Relaxed crystal structures

Bi2MgSnO6 (R3), relaxed in HSE06:
{"group": "R3", "cell": {"a": 5.704, "c": 14.343}, "sites": [["Bi", "3a", 0, 0, 0], ["Bi", "3a", 0, 0, 0.5001], ["Mg", "3a", 0, 0, 0.2158], ["Sn", "3a", 0, 0, 0.7112], ["O", "9b", 0.1078, 0.3633, 0.2776], ["O", "9b", 0.1093, 0.755, 0.7767]]}

TmBiO3 (R3c), relaxed in HSE06:
{"group": "R3c", "cell": {"a": 6, "c": 15.13}, "sites": [["Tm", "6a", 0, 0, 0], ["Bi", "6a", 0, 0, 0.2059], ["O", "18b", 0.0377, 0.4376, 0.2762]]}

TlYO3 (R3c), relaxed in HSE06:
{"group": "R3c", "cell": {"a": 5.741, "c": 15.177}, "sites": [["Tl", "6a", 0, 0, 0], ["Y", "6a", 0, 0, 0.2177], ["O", "18b", -0.0009, 0.2951, 0.1138]]}
